Relaxed structures: Bi3Ru on amorphous HfO2

The learned potential PET-MAD made the oxide and the electrode by melting and quenching. DFT then relaxed the atoms toward forces of 0.1 eV/Å.

A periodic stack of oxide and electrode (Bi31Hf42O84Ru10), relaxed in r2SCAN:
167
Lattice="10.5 0 0 0 10.5 0 0 0 27.8795" pbc="T T T"
O 9.827 0.493 0.14
Hf 3.049 2.151 0.096
O 3.585 4.163 0.066
O 1.72 6.319 0.335
O 8.646 3.724 0.431
Hf 5.613 0.121 0.497
Hf 6.66 3.186 0.519
Hf 6.032 7.276 0.688
O 1.614 8.87 0.815
O 4.445 8.926 0.806
O 7.139 9.168 0.936
O 4.194 6.475 0.997
O 4.913 2.07 1.241
O 9.721 8.52 1.326
O 10.041 5.646 1.377
O 2.307 0.961 1.548
Hf 10.499 3.686 1.47
Hf 0.352 10.322 1.714
O 7.631 6.474 1.78
Hf 0.711 7.217 1.957
O 1.973 3.643 2.132
O 5.737 4.341 2.119
Hf 3.763 4.822 2.133
O 0.013 1.896 2.403
O 7.397 2.556 2.52
O 5.617 0.097 2.559
Hf 8.076 8.523 2.714
O 8.975 10.419 2.807
O 5.833 7.906 2.934
O 2.531 7.992 2.994
Hf 4.265 9.143 3.07
Hf 7.416 4.78 3.314
Hf 2.147 1.867 3.43
Hf 5.614 2.006 3.425
O 9.34 3.95 3.596
O 1.231 5.895 3.55
O 3.848 3.134 3.667
O 9.677 7.663 3.686
Hf 8.889 1.669 3.763
O 1.13 10.487 3.768
O 4.085 5.784 3.864
O 3.835 0.619 4.228
O 6.203 3.847 4.606
O 7.533 6.298 4.581
O 7.47 9.021 4.578
O 7.034 1.204 4.705
Hf 2.584 7.019 4.797
O 1.061 2.675 4.855
Hf 0.555 4.594 4.934
O 4.172 8.442 5.025
Hf 6.001 7.396 5.359
O 9.434 0.887 5.525
Hf 4.346 4.336 5.469
Hf 9.161 7.378 5.648
O 1.064 8.064 5.585
O 2.368 5.122 5.744
Hf 0.626 10.049 5.689
O 9.91 5.622 6.124
Hf 7.667 10.223 6.102
Hf 4.059 0.596 6.259
O 4.271 2.511 6.335
O 5.045 5.979 6.33
O 9.47 9.181 6.592
O 2.192 0.121 6.7
O 7.338 7.856 6.709
O 5.784 10.292 6.779
Bi 7.904 2.976 8.584
Bi 6.63 5.549 9.001
Bi 3.682 3.526 9.342
Bi 0.847 5.418 9.658
Bi 1.74 8.816 10.081
Bi 4.95 0.954 10.281
Bi 9.178 7.377 10.54
Ru 6.048 3.466 10.735
Ru 8.808 4.558 10.663
Bi 0.831 1.34 11.135
Bi 8.114 2.129 11.777
Bi 3.917 8.213 12.005
Ru 1.361 7.033 12.156
Bi 3.394 4.507 12.298
Bi 6.885 5.541 12.305
Bi 0.18 4.651 12.608
Ru 1.833 9.93 12.822
Bi 4.043 1.08 13.161
Bi 9.914 8.583 13.345
Ru 9.813 0.81 13.409
Ru 1.632 2.386 13.503
Bi 7.333 0.242 14.83
Bi 2.326 7.31 14.776
Bi 5.914 3.49 15.041
Bi 9.616 2.81 15.202
Bi 8.477 5.735 15.272
Bi 5.743 7.403 15.312
Bi 1.629 0.374 15.412
Bi 2.309 3.913 15.764
Bi 10.037 8.443 16.535
Ru 9.437 0.562 16.724
Ru 6.791 1.802 17.083
Ru 6.92 9.327 17.069
Ru 6.622 5.027 17.2
Bi 4.706 0.143 17.589
Bi 4.586 3.42 18.015
Bi 4.936 7.076 18.143
Bi 0.573 2.316 18.17
Bi 7.961 7.165 18.451
Bi 8.201 3.504 18.655
Bi 8.141 0.229 19.072
O 2.964 1.281 20.933
O 7.43 4.835 21.15
O 10.46 6.426 21.054
O 7.743 8.213 21.473
Hf 1.524 2.423 21.626
Hf 8.53 6.454 21.641
O 5.714 10.4 21.686
O 1.956 4.319 21.927
O 10.169 2.114 22.068
Hf 4.321 1.064 22.341
O 4.812 3.201 22.468
Hf 1.122 6.172 22.625
Hf 6.522 4.341 22.823
Hf 7.075 9.484 22.81
O 9.148 10.119 22.897
O 3.2 6.267 23.071
O 7.15 6.181 23.284
O 3.276 9.898 23.323
O 2.483 2.144 23.421
O 9.689 6.288 23.416
Hf 9.118 1.533 23.632
O 8.099 3.471 23.634
Hf 3.299 4.163 23.625
O 1.315 7.996 23.616
O 7.125 0.979 23.71
O 5.516 8.299 23.869
Hf 3.478 8.02 24.103
Hf 10.202 9.041 24.302
O 1.179 4.953 24.408
O 5.138 4.973 24.407
O 4.711 1.224 24.451
O 8.123 8.554 24.534
O 0.561 0.395 24.623
Hf 9.438 4.755 24.698
Hf 2.953 0.492 25.062
O 10.075 2.865 25.061
Hf 6.834 7.182 25.089
Hf 6.384 1.228 25.628
O 3.156 3.719 25.62
O 8.639 0.744 25.705
O 7.845 5.419 25.694
O 3.055 9.051 25.842
O 3.01 6.412 25.977
O 10.092 8.87 26.236
Hf 0.007 1.466 26.386
O 5.967 3.142 26.426
Hf 4.852 4.937 26.393
O 6.425 9.863 26.41
Hf 1.685 4.984 26.499
O 10.204 5.429 26.502
O 5.315 7.056 26.522
O 1.914 1.055 26.689
O 4.334 0.921 26.918
O 7.793 7.538 27.086
Hf 8.439 9.578 27.113
O 0.934 3.173 27.59
Hf 2.996 7.848 27.608
Hf 8.566 5.756 27.713
O 7.138 1.305 27.788
O 6.457 5.229 27.796

A periodic stack of oxide and electrode (Bi31Hf42O84Ru10), relaxed in r2SCAN:
167
Lattice="10.5 0 0 0 10.5 0 0 0 27.6462" pbc="T T T"
Hf 0.696 4.17 0.019
O 4.543 9.586 0.038
O 5.256 3.955 0.068
Hf 0.953 0.638 0.255
O 0.298 9.232 0.38
O 9.017 0.756 0.599
Hf 4.589 5.901 0.683
O 8.986 7.497 0.657
O 2.79 7.587 0.727
O 7.087 9.312 0.741
Hf 7.597 3.937 0.792
O 6.802 5.74 0.877
O 5.315 1.573 1.214
Hf 3.6 3.056 1.156
Hf 0.666 7.461 1.254
O 9.555 3.591 1.695
O 2.326 10.232 1.665
O 1.659 3.723 1.778
Hf 7.285 7.552 1.798
O 5.227 7.507 1.869
Hf 3.933 9.095 1.979
O 0.535 1.223 2.176
O 4.097 4.839 2.264
Hf 9.069 1.572 2.537
O 7.315 2.992 2.591
O 10.398 6.088 2.56
O 0.399 8.492 3.038
O 3.798 2.464 3.086
O 7.491 0.512 3.22
Hf 5.727 1.651 3.235
O 8.258 8.415 3.274
O 4.772 10.321 3.277
Hf 0.426 4.257 3.406
Hf 1.217 10.247 3.441
O 7.115 5.953 3.624
O 2.934 8.655 3.803
O 2.002 5.56 4.075
O 9.484 2.808 4.207
Hf 3.587 4.268 4.23
O 9.885 0.303 4.263
Hf 9.723 7.192 4.34
O 5.728 3.343 4.528
Hf 7.787 4.127 4.607
O 1.746 3.18 4.663
O 9.545 5.21 4.766
Hf 7.548 9.665 4.832
O 2.325 0.453 4.992
O 4.349 6.076 5.032
Hf 2.583 7.266 5.184
O 5.814 8.702 5.168
O 5.943 0.805 5.252
Hf 6.296 6.688 5.263
Hf 4.183 9.996 5.386
O 0.679 7.567 5.59
O 8.165 7.74 5.625
Hf 9.409 1.502 5.91
O 7.742 2.655 6.13
Hf 2.306 2.063 6.237
O 3.825 3.5 6.185
O 6.926 5.09 6.172
Hf 5.599 2.471 6.401
O 8.371 10.443 6.442
O 3.454 8.513 6.45
O 4.06 1.055 6.822
O 0.501 1.826 6.989
Bi 9.236 5.03 8.354
Bi 8.065 7.777 8.387
Bi 5.405 6.455 9.145
Bi 1.5 6.114 9.389
Bi 2.6 3.372 9.534
Bi 5.872 3.357 9.476
Bi 8.859 2.551 10.379
Ru 7.698 5.38 10.694
Bi 6.283 9.938 10.656
Bi 9.009 8.145 11.378
Ru 6.1 7.346 11.649
Bi 10.19 5.226 11.992
Bi 1.245 2.184 12.064
Bi 3.699 8.867 12.089
Bi 4.395 1.555 12.371
Bi 4.005 5.756 12.641
Bi 6.746 3.958 12.8
Ru 7.138 9.237 13.226
Bi 8.563 1.186 13.281
Ru 7.885 6.501 13.327
Ru 5.668 7.507 14.341
Ru 4.873 10.127 14.321
Bi 9.281 8.4 14.798
Bi 2.002 4.271 15.101
Bi 9.045 4.577 15.174
Bi 2.55 0.999 15.312
Bi 3.081 8.203 15.358
Bi 5.316 5.004 15.633
Bi 6.383 1.358 15.888
Ru 6.687 9.182 16.016
Ru 7.517 6.648 16.177
Ru 4.328 10.196 16.989
Ru 5.077 7.367 17.136
Bi 9.046 9.722 17.627
Bi 2.867 5.702 17.798
Bi 9.709 6.726 18.01
Bi 3.583 1.87 18.514
Bi 6.436 2.726 18.727
Bi 6.743 5.842 18.746
Bi 2.952 8.678 18.745
Bi 6.188 9.258 18.831
O 1.122 0.155 20.849
O 3.346 5.232 20.94
O 3.907 1.552 21.112
O 0.523 6.893 21.069
Hf 1.49 5.158 21.403
O 8.955 8.662 21.36
Hf 0.51 8.926 21.652
O 1.23 3.133 21.784
O 7.609 1.328 21.936
O 4.677 7.698 21.91
O 5.97 3.8 22.044
Hf 4.963 5.703 21.997
Hf 2.172 1.294 22.067
Hf 5.673 1.71 22.325
O 9.495 4.701 22.372
O 5.915 10.14 22.52
Hf 9.032 6.791 22.643
Hf 8.06 9.954 22.608
O 6.978 6.026 22.694
O 2.143 9.491 22.943
Hf 4.236 9.229 23.024
O 1.733 5.224 23.337
O 9.993 10.174 23.261
Hf 7.609 4.097 23.388
O 0.111 7.752 23.37
O 3.865 0.914 23.532
O 7.628 8.238 23.649
Hf 0.395 3.615 23.757
O 4.395 5.838 23.858
O 1.456 1.885 24.034
O 6.466 2.432 24.112
O 9.102 2.89 24.425
O 8.864 5.844 24.457
Hf 6.286 6.971 24.666
Hf 0.637 9.175 24.748
O 4.824 8.573 24.791
O 3.721 3.472 25.143
O 6.6 4.852 25.05
Hf 3.022 1.507 25.345
Hf 2.8 5.443 25.253
O 2.079 7.425 25.337
O 1.049 4.321 25.534
Hf 5.611 3.244 25.767
O 9.803 8.151 25.81
O 2.311 10.074 25.874
O 7.64 0.089 26.04
O 10.233 0.144 26.001
O 4.931 1.275 26.029
Hf 8.94 1.759 26.115
O 7.287 7.368 26.292
Hf 9.038 6.341 26.375
O 4.482 6.562 26.352
Hf 3.473 8.38 26.416
O 0.122 2.346 27.041
O 7.196 2.433 27.041
O 8.96 4.409 27.019
Hf 8.849 9.342 27.212
Hf 6.09 0.391 27.431
O 2.607 1.866 27.414
O 2.821 4.801 27.402
O 0.396 6.139 27.394

A periodic stack of oxide and electrode (Bi31Hf42O84Ru10), relaxed in r2SCAN:
167
Lattice="10.5 0 0 0 10.5 0 0 0 27.7268" pbc="T T T"
Hf 5.954 1.524 0.048
Hf 3.521 8.969 0.037
Hf 8.683 9.169 0.3
Hf 5.879 6.463 0.421
O 10.146 7.723 0.504
O 2.212 0.03 0.67
O 4.776 0.04 0.943
O 1.702 4.972 0.957
O 7.435 0.458 1.194
O 2.198 7.678 1.21
O 7.153 8.192 1.158
O 7.304 5.287 1.446
O 5.469 2.798 1.48
O 4.224 5.425 1.476
O 4.663 8.03 1.526
O 9.791 4.563 1.559
O 0.189 1.943 1.718
O 2.911 2.782 1.708
O 9.822 9.828 1.913
Hf 3.119 0.683 2.437
Hf 1.03 3.72 2.411
Hf 6.053 9.516 2.396
Hf 8.874 1.139 2.611
Hf 0.489 8.173 2.553
Hf 4.478 3.773 2.886
O 8.01 2.891 3.001
Hf 3.744 6.935 2.991
Hf 8.439 4.913 3.144
O 2.01 9.626 3.125
O 9.501 6.83 3.191
O 1.721 6.643 3.454
O 4.617 10.483 3.518
O 5.133 5.486 3.737
O 7.575 10.28 3.652
O 2.551 4.211 3.832
O 5.521 8.152 3.839
O 2.256 1.556 4.06
O 10.204 3.903 4.051
O 9.776 1.004 4.505
O 0.032 8.829 4.511
O 4.873 2.729 4.559
O 7.728 5.846 4.848
Hf 1.344 10.345 4.968
O 3.562 7.138 5.059
Hf 9.22 7.301 5.189
Hf 1.947 5.782 5.342
Hf 4.749 9.039 5.507
Hf 8.033 0.034 5.567
Hf 10.09 2.71 5.723
Hf 2.85 2.829 5.698
Hf 5.455 5.826 5.736
O 2.9 9.694 5.911
O 6.085 0.154 6.01
O 0.206 6.455 6.045
O 3.645 4.782 6.109
Hf 5.919 2.374 6.228
O 1.212 3.952 6.173
O 1.076 1.479 6.28
O 8.161 2.011 6.29
O 8.453 8.802 6.263
O 6.252 4.243 6.644
O 5.597 7.613 6.599
O 4.153 2.142 7.028
Bi 2.292 6.66 8.746
Bi 4.101 4.309 9.206
Bi 10.278 4.338 9.216
Bi 0.812 0.527 9.255
Bi 6.365 8.152 9.658
Bi 8.358 1.241 10.14
Bi 9.435 8.02 10.186
Bi 7.18 5.124 10.402
Bi 2.941 8.92 10.571
Ru 1.942 4.701 10.851
Ru 0.052 2.605 11.24
Bi 5.572 0.674 11.335
Bi 2.613 2.209 11.713
Ru 9.793 5.343 11.683
Ru 7.713 9.506 11.915
Bi 10.342 10.379 12.294
Bi 4.428 4.986 12.359
Bi 1.338 6.717 12.646
Bi 5.441 8.004 12.682
Ru 1.43 4.037 13.363
Bi 8.256 6.855 13.401
Bi 9.283 3.416 13.509
Ru 5.664 10.363 13.982
Bi 6.016 2.506 14.176
Bi 2.968 9.927 14.252
Bi 8.221 9.832 14.618
Ru 3.557 3.75 14.794
Bi 1.421 1.939 15.295
Bi 5.019 6.099 15.639
Bi 1.841 5.564 16.006
Ru 4.199 1.388 16.08
Bi 5.584 9.426 16.623
Ru 5.442 3.647 16.692
Bi 8.163 4.098 16.783
Bi 2.475 8.867 17.02
Ru 2.781 3.287 17.264
Bi 9.136 1.229 17.45
Bi 5.959 1.578 18.311
Bi 4.162 5.244 18.472
Bi 2.846 0.975 18.587
Bi 0.436 3.365 18.75
O 0.68 7.063 21.007
O 1.57 1.577 21.291
O 5.268 0.12 21.408
O 3.192 9.19 21.401
O 7.149 8.31 21.646
O 4.53 2.627 21.698
Hf 3.295 0.868 21.828
O 8.878 5.48 21.817
Hf 1.25 8.705 21.804
O 10.17 10.036 21.811
O 10.305 3.335 21.942
O 2.487 4.878 21.881
O 5.139 6.625 21.914
O 7.931 1.774 21.995
O 6.542 4.407 22.022
Hf 0.555 5.322 22.021
Hf 5.124 8.714 22.149
Hf 4.409 4.625 22.212
Hf 7.176 6.393 22.453
Hf 6.066 1.538 22.67
Hf 8.402 3.64 22.698
Hf 8.492 9.494 22.773
Hf 0.309 1.504 22.851
O 1.914 0.041 23.278
O 9.064 7.768 23.512
O 1.483 7.899 23.545
O 6.59 10.083 23.523
O 4.227 1.197 23.724
O 0.245 5.304 23.972
O 4.323 8.695 23.981
O 9.246 0.325 24.149
O 4.668 4.426 24.137
O 1.659 2.555 24.187
O 7.726 5.096 24.227
O 9.548 2.821 24.281
O 6.643 7.379 24.293
O 6.898 2.543 24.356
Hf 2.454 9.111 24.722
Hf 8.532 6.789 25.195
Hf 3.118 1.524 25.338
Hf 0.647 3.931 25.333
Hf 5.974 9.097 25.345
Hf 6.136 4.229 25.411
Hf 8.486 1.552 25.575
O 1.547 0.251 25.828
O 4.008 10.134 26.017
O 6.779 0.377 26.199
O 2.133 5.129 26.245
O 8.04 8.449 26.192
O 2.199 8.003 26.415
O 4.541 2.51 26.509
O 9.924 5.634 26.493
O 7.306 5.761 26.652
O 1.97 2.64 26.807
O 9.879 2.91 26.762
O 5.173 7.945 26.83
O 7.298 3.009 26.943
O 4.948 5.069 26.883
O 9.472 0.337 27.007
Hf 0.74 1.151 27.53
Hf 1.178 6.568 27.478
Hf 3.311 4.09 27.602
Hf 8.632 4.472 27.675
